Relaxed structures: amorphous SiO2/HfO2 with an oxide layer of 75% Na and 25% Al

Each slab has the added oxide between SiO2 below and HfO2 above. Learned potentials melted, quenched and relaxed it. DFT then relaxed only its middle, for up to 12 steps.

A slab (Al2Hf24Na6O102Si24), relaxed in r2SCAN:
158
Lattice="10.5 0 0 0 10.5 0 0 0 28" pbc="T T F"
O 10.41 6.859 5.143
O 7.79 6.24 5.153
O 4.939 6.402 5.205
O 6.233 4.165 5.378
O 9.533 4.225 5.484
O 2.525 7.428 5.528
O 0.733 9.463 5.515
O 2.498 0.951 5.693
Si 6.339 5.727 5.708
Si 9.263 5.832 5.736
O 10.414 1.648 5.8
O 7.831 2.153 5.775
O 5.089 1.95 5.937
Si 0.988 7.881 5.864
Si 1.001 0.464 6.141
Si 6.422 2.822 6.246
Si 9.294 2.764 6.209
Si 3.802 6.824 6.32
Si 3.625 1.691 6.605
O 2.949 3.075 7.092
O 6.349 5.993 7.315
O 4.55 7.909 7.285
O 3.467 5.588 7.354
O 9.305 6.053 7.36
O 0.857 7.606 7.466
O 0.977 0.293 7.747
O 1.061 4.887 7.703
O 3.947 0.714 7.838
O 9.174 3.035 7.833
O 6.599 3.22 7.833
O 7.126 8.416 7.79
Si 2.572 4.368 7.966
Si 5.906 7.375 8.02
Si 0.24 6.236 8.096
O 9.079 9.995 8.479
O 6.504 0.295 8.583
Si 7.905 3.385 8.81
Si 7.565 9.588 8.809
Si 0.175 10.242 9.024
Si 4.941 0.511 9.072
O 7.849 4.928 9.425
O 2.592 4.049 9.519
O 5.717 6.773 9.507
O 1.315 9.147 9.544
O 0.167 6.59 9.654
O 4.242 9.711 9.748
O 5.002 1.743 10.12
O 7.571 2.493 10.144
Si 6.568 5.581 10.214
O 0.128 0.752 10.304
O 7.579 8.887 10.309
Si 2.766 9.237 10.305
O 5.707 4.29 10.7
O 3.185 7.75 10.775
Si 6.106 2.674 10.915
Al 1.798 4.046 11.074
Si 0.086 6.418 11.261
O 2.461 10.417 11.41
O 0.213 4.826 11.484
O 7.005 6.436 11.546
Si 1.149 0.933 11.586
Si 7.801 7.901 11.585
O 1.723 2.418 11.681
O 9.287 7.253 11.749
O 2.892 5.186 11.871
Si 2.802 6.783 12.018
O 1.219 7.162 12.195
O 5.986 2.354 12.455
Na 4.222 0.83 12.663
Na 4.849 4.774 12.831
O 7.424 8.699 12.915
O 0.471 0.451 12.97
O 3.818 7.098 13.228
Na 8.264 5.449 13.348
O 2.847 9.375 14.234
O 6.237 4.876 14.474
Na 6.269 2.639 14.64
O 9.747 8.88 14.64
Hf 1.011 9.927 14.589
O 0.282 5.707 14.936
Hf 7.524 8.797 14.901
O 2.382 3.349 14.998
Hf 3.891 7.882 15.017
O 5.858 7.689 15.113
O 6.411 0.048 15.319
O 8.206 6.781 15.279
O 4.058 1.298 15.384
Al 1.744 4.928 15.389
Na 9.861 2.845 15.518
O 1.303 1.08 15.631
O 3.003 6.16 15.668
Si 2.627 1.999 15.868
Hf 10.074 7.292 15.902
Hf 6.595 5.707 16.096
Si 5.123 0.351 16.263
O 7.936 4.034 16.421
O 1.234 8.629 16.412
O 4.421 9.431 16.682
O 8.333 8.853 16.854
O 4.917 4.221 17.054
O 1.547 4.66 17.145
O 5.076 6.814 17.425
O 2.732 2.2 17.496
O 5.51 1.236 17.576
Hf 3.433 5.544 17.607
O 9.897 2.462 17.791
O 10.251 7.106 17.922
O 7.774 6.091 18.09
Na 8.595 0.543 18.178
Hf 8.371 4.118 18.306
Hf 4.808 2.88 18.497
Hf 1.071 3.237 18.497
Hf 4.637 8.445 18.54
Hf 1.256 8.462 18.471
O 2.834 7.128 18.614
Hf 8.386 7.944 18.586
O 6.538 9.045 19.013
O 6.535 3.758 19.077
O 3.156 4.123 19.098
O 10.004 9.393 19.083
O 2.976 9.575 19.054
O 10.167 4.545 19.152
O 1.284 2.916 20.702
O 4.782 2.915 20.702
O 8.283 2.916 20.703
O 1.281 8.166 20.703
O 4.784 8.166 20.705
O 8.283 8.166 20.705
O 1.284 0.191 20.898
O 4.786 0.19 20.897
O 8.283 0.19 20.902
O 1.287 5.441 20.895
O 4.783 5.441 20.898
O 8.284 5.439 20.901
Hf 3.034 4.327 21.187
Hf 6.533 4.327 21.186
Hf 10.035 4.327 21.186
Hf 3.034 9.578 21.187
Hf 6.534 9.577 21.191
Hf 10.034 9.576 21.189
Hf 1.285 1.663 22.285
Hf 4.785 1.661 22.285
Hf 8.284 1.662 22.287
Hf 1.286 6.911 22.285
Hf 4.784 6.911 22.287
Hf 8.285 6.911 22.287
O 3.035 0.515 22.711
O 6.533 0.514 22.716
O 10.035 0.514 22.712
O 3.034 2.955 22.658
O 6.53 2.954 22.657
O 10.035 2.953 22.656
O 3.035 5.764 22.714
O 6.532 5.765 22.711
O 10.037 5.762 22.711
O 3.03 8.205 22.657
O 6.533 8.204 22.662
O 10.034 8.201 22.66

A slab (Al2Hf24Na6O102Si24), relaxed in r2SCAN:
158
Lattice="10.5 0 0 0 10.5 0 0 0 28" pbc="T T F"
O 7.074 5.351 5.181
O 8.519 3.264 5.252
O 4.987 6.878 5.341
O 9.658 9.838 5.372
O 0.181 1.954 5.52
O 0.359 4.674 5.533
O 10.15 7.222 5.544
O 5.812 2.971 5.619
O 2.232 6.563 5.611
O 7.643 7.976 5.622
O 3.707 4.437 5.656
Si 7.146 3.866 5.849
Si 6.57 6.749 5.831
Si 9.993 3.36 5.943
Si 3.713 6.039 6.004
Si 9.18 8.419 6.048
Si 0.732 6.16 6.112
Si 0.029 0.477 6.172
O 3.584 1.677 6.264
Si 4.358 3.107 6.353
O 1.559 10.446 6.38
Si 2.772 0.63 7.223
O 6.54 6.491 7.42
O 7.267 3.893 7.474
O 9.779 0.637 7.616
O 9.819 3.483 7.555
O 3.912 6.239 7.608
O 0.684 6.24 7.742
O 9.44 8.628 7.667
O 3.672 9.899 7.824
O 4.418 3.445 7.923
Si 8.556 4.02 8.429
Si 5.299 6.483 8.431
O 2.139 1.494 8.451
Si 9.726 9.904 8.693
O 8.817 5.601 8.752
O 5.286 8.003 9.005
Si 10.381 5.904 9.107
Si 4.188 9.174 9.209
Si 4.322 4.047 9.42
O 0.718 10.031 9.45
O 5.44 5.271 9.498
Si 1.377 0.982 9.782
Na 7.125 1.202 9.824
O 8.488 3.187 9.818
O 0.287 4.484 9.814
O 8.564 10.018 9.756
O 2.934 4.612 9.934
O 2.95 8.511 9.988
O 10.462 7.07 10.209
O 0.174 1.901 10.27
O 4.977 10.167 10.307
O 4.699 2.754 10.392
Si 9.983 3.305 10.579
O 2.513 1.137 10.961
Na 8.035 8.332 11.127
Si 3.626 2.228 11.533
Si 2.849 8.02 11.541
Al 2.575 5.051 11.613
O 3.48 6.583 11.802
Si 0.228 6.986 11.86
Si 4.825 10.156 11.949
O 9.822 3.519 12.114
O 1.334 8.222 12.087
O 1.018 5.62 12.151
O 3.016 3.467 12.333
O 3.616 9.188 12.4
O 4.535 1.184 12.473
O 9.429 7.371 12.663
O 6.165 9.607 12.694
Na 0.482 10.119 13.284
Al 9.87 3.28 13.786
O 8.185 3.23 14.186
O 0.124 1.748 14.305
Si 6.215 9.192 14.334
O 2.23 6.41 14.708
O 7.004 7.882 14.683
Na 6.855 5.594 14.814
Na 4.153 1.119 14.914
Na 9.234 7.517 14.858
O 4.654 9.251 14.888
O 0.441 4.257 14.981
O 7.059 10.467 15.03
O 5.562 3.106 15.242
Hf 2.935 8.167 15.331
Hf 7.203 2.083 15.375
O 2.904 2.905 15.424
O 1.17 9.059 15.36
Si 1.246 5.531 15.662
Hf 1.122 2.354 15.874
O 5.037 5.959 16.375
Hf 4.217 4.092 16.453
O 0.218 6.477 16.463
O 1.92 0.615 16.759
O 9.351 0.388 16.888
O 8.34 2.84 16.875
O 2.287 5.04 16.864
O 8.364 5.33 16.863
O 6.182 1.055 17.06
O 2.965 7.922 17.216
O 9.004 8.414 17.22
Hf 0.388 9.512 17.221
Hf 7.407 9.754 17.209
O 6.005 4.005 17.719
Si 7.676 4.155 17.825
O 0.587 2.633 17.858
O 6.272 8.296 17.866
O 3.813 2.867 18.081
Hf 5.732 6.449 18.194
Hf 9.47 6.61 18.179
Hf 2.119 6.549 18.444
Hf 2.368 1.457 18.544
Hf 9.304 1.694 18.48
Hf 5.652 2.031 18.649
O 0.634 8.014 18.552
O 0.55 0.289 18.964
O 7.695 0.256 18.951
O 4.103 0.531 19.001
O 0.462 5.464 18.975
O 7.553 5.612 18.975
O 3.99 5.781 18.957
O 7.745 3.026 19.097
O 2.299 1.504 20.618
O 5.804 1.501 20.618
O 9.302 1.504 20.621
O 2.299 6.755 20.62
O 5.803 6.751 20.615
O 9.305 6.752 20.615
O 2.302 4.225 20.814
O 5.802 4.224 20.808
O 9.303 4.224 20.817
O 2.301 9.476 20.817
O 5.803 9.473 20.811
O 9.301 9.475 20.812
Hf 0.55 0.091 21.104
Hf 4.053 0.088 21.1
Hf 7.552 0.09 21.102
Hf 0.553 5.34 21.103
Hf 4.052 5.339 21.099
Hf 7.553 5.338 21.098
Hf 2.302 2.752 22.204
Hf 5.802 2.753 22.201
Hf 9.301 2.753 22.207
Hf 2.301 8.003 22.205
Hf 5.803 8.001 22.201
Hf 9.301 8.002 22.201
O 0.552 1.458 22.578
O 4.051 1.456 22.573
O 7.552 1.458 22.577
O 0.552 3.901 22.631
O 4.053 3.898 22.626
O 7.548 3.901 22.628
O 0.55 6.708 22.578
O 4.054 6.705 22.573
O 7.553 6.707 22.571
O 4.053 9.147 22.627
O 7.551 9.149 22.628
O 0.549 9.15 22.629

A slab (Al2Hf24Na6O102Si24), relaxed in r2SCAN:
158
Lattice="10.5 0 0 0 10.5 0 0 0 28" pbc="T T F"
O 1.726 0.815 5.203
O 8.563 4.352 5.256
O 8.873 7.211 5.336
O 9.904 9.843 5.324
O 4.494 1.259 5.402
O 7.326 1.817 5.527
O 9.898 2.016 5.561
O 2.766 3.223 5.584
O 5.592 3.574 5.808
Si 0.227 0.651 5.865
Si 2.967 1.622 5.895
Si 8.563 2.838 5.942
Si 8.208 5.837 5.912
O 6.58 5.995 5.865
Si 5.797 2.002 6.069
O 1.761 5.754 6.088
Si 9.53 8.482 6.151
Si 2.728 4.519 6.537
Si 5.654 4.928 6.673
O 0.451 7.987 6.705
O 4.114 5.325 6.799
Si 1.43 6.865 7.24
O 8.553 8.902 7.365
O 0.432 0.506 7.48
O 2.876 1.287 7.489
O 8.64 5.703 7.483
O 5.712 1.647 7.64
O 8.455 3.114 7.556
O 2.737 7.598 7.87
O 2.188 3.916 7.953
O 4.367 9.706 7.968
O 6.353 4.644 8.12
Si 7.969 4.474 8.33
Si 1.719 0.686 8.464
O 0.811 6.047 8.492
Si 5.355 0.353 8.578
Si 3.325 8.767 8.773
O 6.681 10.021 8.783
Si 8.082 9.222 8.862
Si 1.825 4.948 9.178
O 2.114 9.788 9.19
O 7.867 7.777 9.634
O 1.543 1.664 9.723
O 9.037 10.202 9.75
O 8.127 4.998 9.845
O 3.197 5.56 9.777
O 4.835 0.762 10.085
O 3.912 8.101 10.105
O 0.979 4.198 10.309
O 9.664 2.26 10.375
O 5.777 6.294 10.393
Si 7.403 6.389 10.382
O 7.246 1.573 10.52
Si 8.74 0.994 10.739
Si 0.695 2.654 10.736
Si 4.167 6.558 10.661
Si 5.943 0.993 11.295
Na 2.169 0.326 11.548
O 7.86 6.38 11.93
O 6.368 10.167 12.138
O 1.113 2.45 12.234
O 3.79 6.48 12.19
O 8.917 0.532 12.284
O 5.409 2.201 12.261
Na 1.714 4.648 12.818
O 0.03 6.304 12.992
Al 7.895 9.781 12.986
Si 9.02 6.759 13.06
Na 1.997 7.632 13.095
O 8.879 8.376 13.078
Na 5.838 6.829 13.188
O 3.438 1.013 13.317
Si 4.553 2.155 13.63
O 1.238 10.116 13.667
Na 10.194 1.7 13.834
O 4.049 3.658 14.055
Si 2.374 0.426 14.433
O 8.225 6.197 14.422
O 7.474 9.868 14.734
O 5.361 1.619 14.895
O 2.828 5.799 14.914
Na 10.242 8.87 14.884
Al 6.894 0.928 15.132
O 8.143 2.145 15.139
Si 4.192 4.909 15.098
O 5.575 5.701 15.102
O 1.988 1.824 15.223
O 3.103 9.877 15.471
Hf 7.483 5.976 16.161
O 9.53 0.027 16.609
O 3.818 4.42 16.742
O 1.072 7.683 16.673
O 6.433 7.776 16.743
O 6.471 4.094 16.813
O 1.139 4.176 16.79
O 8.922 4.484 16.811
Hf 2.148 5.98 16.797
O 8.909 7.547 16.762
O 6.776 0.701 16.941
Hf 7.949 2.731 16.966
Hf 2.313 2.504 17.059
Hf 7.953 9.315 17.062
Hf 2.482 9.183 17.209
O 1.675 0.578 17.378
O 3.55 7.261 17.505
O 4.109 2.204 18.026
O 4.145 9.635 18.242
Hf 10.419 0.493 18.349
O 9.371 2.322 18.319
Hf 5.256 4.029 18.314
Hf 5.291 7.765 18.347
Hf 5.394 0.683 18.431
Hf 10.31 4.261 18.402
Hf 10.225 7.556 18.418
O 9.155 9.314 18.736
O 6.549 2.481 18.849
O 1.319 5.89 18.764
O 6.021 5.889 18.773
O 6.572 9.409 18.836
O 1.317 2.58 18.858
O 9.256 5.911 18.89
O 1.216 9.206 18.874
O 0.089 0.651 20.504
O 5.338 0.652 20.51
O 0.091 4.152 20.503
O 5.341 4.152 20.509
O 0.089 7.653 20.504
O 5.339 7.654 20.509
O 2.617 0.653 20.703
O 7.866 0.653 20.706
O 2.62 4.152 20.702
O 7.868 4.153 20.706
O 2.618 7.652 20.703
O 7.866 7.655 20.707
Hf 1.506 2.403 20.987
Hf 6.755 2.404 20.995
Hf 1.507 5.901 20.987
Hf 6.756 5.903 20.993
Hf 1.505 9.402 20.987
Hf 6.753 9.404 20.996
Hf 4.089 0.652 22.094
Hf 9.342 0.652 22.091
Hf 4.092 4.151 22.093
Hf 9.344 4.152 22.091
Hf 4.089 7.651 22.093
Hf 9.342 7.653 22.09
O 0.137 2.403 22.458
O 2.944 2.403 22.516
O 5.386 2.402 22.466
O 8.197 2.404 22.519
O 0.138 5.9 22.458
O 2.946 5.902 22.517
O 5.386 5.902 22.463
O 8.198 5.905 22.518
O 0.137 9.403 22.461
O 2.944 9.402 22.515
O 5.385 9.402 22.468
O 8.197 9.405 22.519

A slab (Al2Hf24Na6O102Si24), relaxed in r2SCAN:
158
Lattice="10.5 0 0 0 10.5 0 0 0 28" pbc="T T F"
O 9.453 1.031 5.382
O 2.692 1.472 5.394
O 0.976 9.902 5.374
O 3.265 4.152 5.617
O 4.354 6.725 5.64
O 9.105 8.671 5.581
O 3.424 9.337 5.567
O 8.498 3.562 5.763
Si 9.963 10.041 5.893
O 0.69 3.065 6.012
Si 2.359 10.477 5.989
Si 2.338 2.895 6.144
O 5.934 4.643 6.052
O 8.193 6.123 6.107
Si 9.647 2.476 6.177
Si 4.397 5.188 6.255
Si 4.208 8.184 6.387
Si 7.524 4.675 6.492
Si 8.807 7.499 6.714
O 5.645 8.907 6.665
O 9.979 10.101 7.515
O 2.252 0.192 7.621
O 10.143 7.243 7.577
O 9.347 2.107 7.74
O 2.799 2.696 7.701
O 3.351 7.867 7.74
O 3.961 5.355 7.823
O 7.769 8.031 7.821
O 7.481 0.161 7.867
Si 6.704 9.219 7.85
O 7.533 4.379 8.078
Si 9.003 0.622 8.297
Si 2.952 1.328 8.566
Si 3.072 6.487 8.575
O 1.5 6.109 8.709
O 4.458 0.77 8.829
Si 10.481 6.74 9.104
O 5.918 9.152 9.302
O 9.31 5.581 9.505
Si 7.803 4.964 9.56
O 9.223 0.642 9.867
Si 4.781 10.106 9.91
O 3.901 6.653 9.972
O 2.67 1.782 10.146
O 6.58 5.96 10.059
O 0.128 7.721 10.296
O 3.44 9.28 10.343
O 7.689 3.656 10.529
Na 1.551 3.88 10.629
O 1.032 10.176 10.608
Si 5.199 6.308 10.878
Si 10.26 0.506 11.105
O 5.011 0.608 11.18
Si 2.241 9.493 11.431
Si 3.604 1.383 11.497
O 0.105 1.978 11.701
O 4.617 5.037 11.69
O 5.482 7.434 12.006
Si 7.71 3.143 12.051
O 7.73 1.535 12.193
O 9.526 10.1 12.245
O 3.947 2.686 12.292
O 6.956 9.504 12.277
O 2.723 0.332 12.371
Na 10.16 7.69 12.425
O 2.031 8.445 12.614
Si 8.059 0.075 12.791
O 8.981 3.795 12.786
Si 4.834 3.92 12.817
O 1.108 4.102 12.825
O 6.419 3.606 12.917
Si 10.466 3.036 13.008
Si 5.929 8.534 13.124
Na 2.293 5.764 13.686
O 4.696 9.392 13.699
O 4.243 4.308 14.226
O 10.164 2.253 14.384
O 6.783 8.006 14.419
Hf 2.735 9.466 14.425
O 8.155 10.482 14.403
O 9.393 7.434 14.579
O 1.611 0.377 15.016
Na 5.834 0.531 15.114
Na 8.169 3.564 15.099
Al 8.406 8.806 15.091
O 1.705 7.976 15.203
O 4.667 6.462 15.619
Hf 10.413 0.864 15.881
O 6.143 2.709 15.94
Al 0.082 7.438 15.867
O 9.889 9.345 16.136
Hf 4.752 4.192 16.175
O 1.174 5.907 16.166
O 3.674 9.16 16.283
O 3.205 2.914 16.432
Hf 6.261 7.325 16.472
Hf 2.953 7.1 16.699
O 7.481 8.966 16.654
O 8.572 2.014 16.812
O 7.155 5.6 16.857
O 0.742 2.296 17.02
Hf 1.568 4.174 17.14
O 3.378 5.255 17.346
O 9.799 7.231 17.498
Hf 6.691 2.076 17.814
O 5.066 0.708 17.873
O 5.071 7.724 17.971
O 10.171 0.342 18.108
O 10.229 4.356 18.089
Hf 8.903 9.234 18.139
O 5.169 3.397 18.215
Hf 3.547 2.107 18.312
Hf 8.682 5.708 18.283
Hf 3.936 9.403 18.314
Hf 9.678 2.321 18.433
O 2.481 7.885 18.467
O 2.596 0.388 18.807
O 7.679 0.43 18.791
O 7.836 3.643 18.785
Na 5.102 5.602 18.846
O 2.269 3.603 18.899
O 7.741 7.431 18.865
O 3.724 2.138 20.448
O 8.975 2.138 20.449
O 3.724 5.632 20.446
O 3.722 9.137 20.443
O 8.972 9.136 20.448
O 8.973 5.634 20.451
O 1.196 2.141 20.644
O 6.446 2.133 20.637
O 1.194 5.636 20.642
O 6.445 5.63 20.642
O 1.194 9.137 20.644
O 6.444 9.132 20.64
Hf 2.31 0.388 20.93
Hf 7.561 0.383 20.93
Hf 2.313 3.889 20.932
Hf 7.564 3.882 20.931
Hf 2.308 7.386 20.927
Hf 7.559 7.382 20.931
Hf 4.978 2.132 22.031
Hf 10.227 2.137 22.035
Hf 4.975 5.63 22.032
Hf 10.226 5.634 22.035
Hf 4.973 9.131 22.029
Hf 10.223 9.135 22.034
O 3.68 0.383 22.403
O 8.929 0.386 22.406
O 3.683 3.886 22.407
O 8.932 3.886 22.407
O 3.679 7.387 22.399
O 8.928 7.389 22.406
O 0.871 0.387 22.455
O 6.122 0.382 22.453
O 0.875 3.888 22.46
O 6.125 3.879 22.456
O 0.871 7.385 22.456
O 6.12 7.38 22.455

A slab (Al2Hf24Na6O102Si24), relaxed in r2SCAN:
158
Lattice="10.5 0 0 0 10.5 0 0 0 28" pbc="T T F"
O 9.097 1.572 5.092
O 8.231 4.339 5.181
O 7.171 6.848 5.182
O 8.261 9.441 5.238
O 0.413 10.182 5.481
Si 9.341 0.075 5.743
O 3.192 10.084 5.833
Si 8.939 3.014 5.884
O 5.529 4.785 5.853
Si 7.1 5.345 5.863
Si 7.196 8.347 5.87
O 5.653 8.899 5.888
O 5.599 0.946 6.066
O 2.897 3.779 6.306
O 10.487 3.394 6.395
Si 4.717 10.113 6.453
Si 1.708 10.411 6.465
O 1.726 1.472 6.904
O 7.702 2.66 6.908
Si 4.393 4.19 6.911
Si 1.526 3.075 6.969
Si 6.295 1.896 7.205
O 9.164 0.213 7.361
O 7.541 5.536 7.422
O 7.702 8.119 7.4
O 5.116 2.912 7.607
O 1.435 9.415 7.721
O 4.138 5.215 8.144
O 4.487 10.1 8.062
O 6.744 0.899 8.396
Si 7.386 6.855 8.366
O 1.603 3.578 8.502
Si 8.28 0.438 8.681
O 5.848 6.997 8.865
Na 0.003 6.259 9.275
Si 1.531 9.395 9.342
O 9.111 1.6 9.458
Si 4.91 5.808 9.461
O 8.346 6.691 9.634
O 8.139 9.682 9.668
Si 4.318 9.889 9.67
O 1.309 0.425 9.841
O 3.019 8.931 9.763
Si 1.326 3.827 10.042
O 0.529 8.39 10.109
O 10.215 3.863 10.157
O 5.719 4.638 10.237
O 1.762 5.312 10.414
O 5.616 9.332 10.371
O 3.953 6.555 10.496
O 3.799 0.72 10.562
Si 9.221 2.667 10.644
Si 2.252 1.135 10.95
O 2.157 2.743 10.862
O 7.793 3.293 10.926
Si 7.123 9.637 10.983
Si 8.278 6.865 11.301
Si 2.783 6.042 11.487
Si 6.661 4.296 11.552
O 9.855 6.717 11.62
O 7.575 8.241 11.7
O 7.086 0.431 11.849
Si 0.458 7.93 11.754
O 7.422 5.681 11.948
O 9.942 2.132 11.998
Na 5.249 1.616 12.143
O 1.915 7.276 12.057
O 1.71 0.801 12.431
O 3.357 5.029 12.547
O 6.068 3.594 12.831
O 10.456 9.002 12.766
Si 0.459 1.605 13.171
Na 7.912 1.885 13.239
O 1.217 2.769 14.025
O 10.032 0.75 14.164
Al 3.41 5.007 14.286
O 9.171 5.813 14.565
O 1.969 8.967 14.563
Na 7.202 4.606 14.728
O 1.779 5.532 14.774
Hf 0.079 9.355 14.843
O 9.089 3.078 14.988
O 4.239 6.347 15.02
O 3.731 3.426 15.069
Hf 0.017 4.487 15.141
O 8.685 8.698 15.136
O 6.898 1.489 15.209
Na 5.914 8.009 15.309
Al 2.234 2.511 15.506
Hf 2.576 7.419 15.643
O 3.282 1.071 15.725
Hf 5.251 2.153 15.951
Hf 8.799 1.399 16.138
Hf 8.925 7.038 16.144
O 4.033 8.883 16.174
O 0.464 7.781 16.274
O 0.042 0.214 16.614
O 1.061 3.14 16.647
O 7.042 6.649 16.794
Si 3.713 10.317 16.759
O 10.22 5.325 16.92
O 5.891 3.596 16.997
O 5.15 0.501 17.223
Na 4.594 5.699 17.41
O 8.001 0.1 17.511
O 2.55 6.857 17.551
O 8.616 2.697 17.664
O 2.676 10.393 17.957
O 9.151 7.436 18.182
Hf 0.748 6.996 18.34
Hf 10.281 3.76 18.371
Hf 0.836 0.111 18.478
Hf 6.592 10.485 18.738
Hf 6.996 3.615 18.757
Hf 7.389 6.8 18.824
O 8.525 4.908 18.925
O 6.213 8.579 19.131
O 0.381 1.904 19.175
O 5.958 5.306 19.197
O 0.592 8.812 19.218
O 6.103 1.848 19.283
O 0.704 5.249 19.287
O 1.92 0.021 20.89
O 7.172 0.029 20.897
O 1.922 3.525 20.891
O 7.173 3.519 20.897
O 1.922 7.023 20.895
O 7.171 7.023 20.896
O 4.644 0.025 21.086
O 9.893 0.023 21.086
O 4.644 3.522 21.09
O 9.895 3.525 21.088
O 4.645 7.023 21.091
O 9.893 7.024 21.089
Hf 0.509 1.774 21.372
Hf 5.762 1.774 21.382
Hf 0.51 5.275 21.378
Hf 5.759 5.272 21.38
Hf 0.509 8.774 21.376
Hf 5.759 8.775 21.377
Hf 3.173 0.022 22.476
Hf 8.425 0.023 22.48
Hf 3.172 3.521 22.478
Hf 8.425 3.522 22.481
Hf 3.174 7.022 22.479
Hf 8.424 7.023 22.48
O 1.879 1.774 22.845
O 4.32 1.771 22.904
O 7.13 1.776 22.86
O 9.573 1.772 22.901
O 1.879 5.274 22.853
O 4.32 5.272 22.904
O 7.13 5.275 22.853
O 9.571 5.273 22.904
O 1.879 8.777 22.851
O 4.32 8.773 22.901
O 7.129 8.777 22.851
O 9.571 8.774 22.904

A slab (Al2Hf24Na6O102Si24), relaxed in r2SCAN:
158
Lattice="10.5 0 0 0 10.5 0 0 0 28" pbc="T T F"
O 8.393 4.509 5.076
O 8.244 7.063 5.066
O 7.973 9.884 5.15
O 0.347 5.81 5.287
O 7.394 2.097 5.418
O 5.726 4.216 5.551
O 3.001 4.612 5.58
Si 9.213 5.822 5.602
O 9.852 1.128 5.754
Si 8.248 0.815 5.926
Si 7.237 3.66 5.854
Si 8.273 8.459 5.907
O 0.649 3.451 5.997
Si 1.443 4.853 6.09
O 4.195 2.248 6.187
Si 4.308 3.884 6.274
O 9.821 8.393 6.344
Si 0.405 1.994 6.634
O 1.873 1.411 6.885
O 9.158 5.789 7.229
O 1.326 9.439 7.154
Si 3.43 1.327 7.274
O 7.431 8.527 7.322
O 3.8 10.243 7.379
O 7.784 0.582 7.48
O 7.485 3.846 7.467
O 1.698 5.361 7.621
Si 0.031 8.687 7.746
O 4.382 4.26 7.878
O 3.086 7.684 7.941
O 10.147 2.132 8.029
Si 2.68 9.255 8.002
Si 8.338 4.94 8.325
Si 7.905 9.722 8.361
Si 1.965 6.646 8.56
O 0.535 7.417 8.617
O 3.798 1.893 8.746
O 9.495 9.501 8.691
O 7.289 5.897 9.074
Si 4.404 3.314 9.198
O 9.242 4.141 9.388
Si 10.041 2.731 9.548
O 6.901 9.6 9.603
O 2.36 9.825 9.58
O 5.824 3.109 9.923
O 2.399 6.285 10.025
O 0.916 3.165 10.278
O 3.395 3.96 10.296
O 9.272 1.573 10.396
O 5.106 5.871 10.594
Si 6.737 5.976 10.589
Si 2.376 0.065 11.103
Si 3.503 5.679 11.094
O 7.462 7.372 11.113
Si 7.021 8.961 11.091
Na 1.107 8.009 11.164
O 2.769 1.646 11.28
Si 2.111 3.191 11.419
Si 6.409 3.294 11.437
O 7.284 4.686 11.421
Si 8.541 1.058 11.772
O 7.173 1.938 11.822
O 8.154 9.92 11.768
O 5.654 8.858 11.876
O 0.96 10.372 11.887
O 3.347 9.642 11.99
O 2.51 4.745 12.131
O 3.528 7.044 12.059
O 5.226 3.536 12.51
O 0.14 6.607 12.458
Si 4.241 8.423 12.527
O 1.196 2.99 12.907
Na 8.922 7.783 13.043
O 9.361 1.295 13.1
Hf 0.786 5.229 13.505
Hf 0.879 1.06 13.615
Si 5.476 4.017 14.066
O 4.349 8.188 14.121
O 4.789 5.433 14.342
O 2.72 0.875 14.374
O 7.053 4.026 14.416
O 6.002 10.416 14.365
O 7.484 7.292 14.689
O 9.764 5.013 14.766
O 2.048 6.025 14.79
Na 7.892 1.692 14.947
Al 3.681 6.674 14.878
O 4.709 2.883 14.978
Hf 4.469 0.711 15.349
O 0.111 0.734 15.399
Hf 8.022 5.577 15.516
Hf 6.367 8.827 15.525
Na 2.507 3.337 15.619
O 4.04 7.081 16.535
O 4.714 9.601 16.525
O 6.153 1.418 16.58
O 7.745 9.732 16.691
Na 0.715 6.811 16.758
O 6.437 4.816 16.857
O 3.575 1.706 17.146
Hf 5.269 3.124 17.072
Hf 9.895 0.117 17.16
O 8.822 6.206 17.241
O 10.077 8.646 17.15
O 3.787 4.521 17.257
Al 5.292 6.093 17.289
O 6.425 7.582 17.278
O 8.677 1.748 17.49
Hf 8.389 8.043 18.124
Hf 7.147 0.823 18.333
Hf 4.494 8.519 18.332
O 0.769 0.475 18.615
Na 8.135 4.376 18.577
O 2.991 9.664 18.724
Hf 2.7 1.096 18.82
O 5.962 2.698 18.841
Hf 2.816 4.871 18.945
O 1.635 6.43 18.894
O 4.785 6.439 18.921
O 8.692 10.025 18.988
O 1.985 3.016 19.109
O 5.851 9.806 19.132
O 7.515 7.265 19.876
O 9.899 8.127 20.047
O 9.422 4.203 20.34
O 4.178 4.64 20.423
O 6.809 1.258 20.532
O 6.706 4.705 20.542
O 4.246 8.11 20.547
Hf 0.103 10.17 20.497
O 4.196 1.26 20.583
O 9.516 1.363 20.561
Hf 0.754 6.729 20.749
O 1.424 4.733 20.766
Hf 5.686 2.987 20.919
Hf 5.792 6.52 20.949
Hf 0.354 2.931 21.026
O 1.496 1.074 21.09
O 1.518 8.677 21.296
Hf 5.593 10.199 21.262
Hf 8.367 7.941 21.62
O 6.391 8.468 21.751
Hf 8.278 4.633 21.944
O 9.671 6.366 21.956
Hf 8.146 1.32 22.097
Hf 2.972 4.736 22.068
O 9.106 9.841 22.059
Hf 3.071 1.456 22.23
Hf 3.212 8.082 22.205
O 7.04 3.072 22.427
O 7.241 6.307 22.446
O 4.319 3.057 22.459
O 4.397 6.348 22.468
O 1.942 6.491 22.51
O 9.515 2.99 22.578
O 1.841 3.066 22.631
O 3.773 10.037 22.654
O 6.53 0.377 22.837
